Relaxed crystal structures

Fe6AlMoP8Se8 (P1), relaxed in r2SCANh:
{"group": "P1", "cell": {"a": 8.336, "b": 8.281, "c": 6.71, "alpha": 66.24, "beta": 65.97, "gamma": 89.3}, "sites": [["Mo", "1a", 0.9918, 1.0035, 0.2937], ["Al", "1a", 0.0107, -0.0028, 0.7195], ["Fe", "1a", 0.493, 0.5039, 0.29], ["Fe", "1a", 0.5059, 0.4957, 0.721], ["Fe", "1a", 0.5015, 0.0076, 0.2164], ["Fe", "1a", -0.0048, 0.5025, 0.2299], ["Fe", "1a", 0.4984, 0.9924, 0.7918], ["Fe", "1a", 1.0018, 0.4937, 0.7854], ["P", "1a", 0.7536, 0.9019, 0.6651], ["P", "1a", 0.2772, 0.4121, 0.6681], ["P", "1a", 0.2473, 0.1044, 0.3082], ["P", "1a", 0.7205, 0.5866, 0.342], ["P", "1a", 0.8991, 0.2818, 0.1663], ["P", "1a", 0.4121, 0.7762, 0.1684], ["P", "1a", 0.0983, 0.7076, 0.8465], ["P", "1a", 0.5895, 0.2229, 0.8386], ["Se", "1a", 0.0976, 0.7055, 0.3599], ["Se", "1a", 0.5867, 0.2147, 0.3622], ["Se", "1a", 0.9013, 0.2952, 0.6538], ["Se", "1a", 0.4073, 0.786, 0.6496], ["Se", "1a", 0.7785, 0.9007, 0.1538], ["Se", "1a", 0.2929, 0.4122, 0.1473], ["Se", "1a", 0.2208, 0.1003, 0.8502], ["Se", "1a", 0.7071, 0.5887, 0.8693]]}

Fe7MoP8Se8 (P1), relaxed in r2SCAN:
{"group": "P1", "cell": {"a": 8.209, "b": 8.197, "c": 6.496, "alpha": 66.66, "beta": 66.73, "gamma": 89.35}, "sites": [["Mo", "1a", 0.9926, -0.0043, 0.2999], ["Fe", "1a", 0.0085, 0.9966, 0.7106], ["Fe", "1a", 0.4927, 0.5014, 0.292], ["Fe", "1a", 0.5095, 0.4964, 0.7095], ["Fe", "1a", 0.5006, 0.0074, 0.2114], ["Fe", "1a", 0.9993, 0.5087, 0.2051], ["Fe", "1a", 0.4988, 0.9901, 0.7976], ["Fe", "1a", 0.0033, 0.4941, 0.7865], ["P", "1a", 0.7602, 0.9046, 0.6914], ["P", "1a", 0.2747, 0.4121, 0.6661], ["P", "1a", 0.2392, 0.095, 0.3348], ["P", "1a", 0.7274, 0.5868, 0.3313], ["P", "1a", 0.903, 0.2844, 0.1598], ["P", "1a", 0.4146, 0.7718, 0.1688], ["P", "1a", 0.0905, 0.7274, 0.8294], ["P", "1a", 0.588, 0.2253, 0.8348], ["Se", "1a", 0.0944, 0.6943, 0.3574], ["Se", "1a", 0.5871, 0.2091, 0.3615], ["Se", "1a", 0.9117, 0.2887, 0.6409], ["Se", "1a", 0.414, 0.7907, 0.6405], ["Se", "1a", 0.7857, 0.9071, 0.1329], ["Se", "1a", 0.2943, 0.4135, 0.1386], ["Se", "1a", 0.2153, 0.0914, 0.8418], ["Se", "1a", 0.708, 0.5853, 0.8634]]}
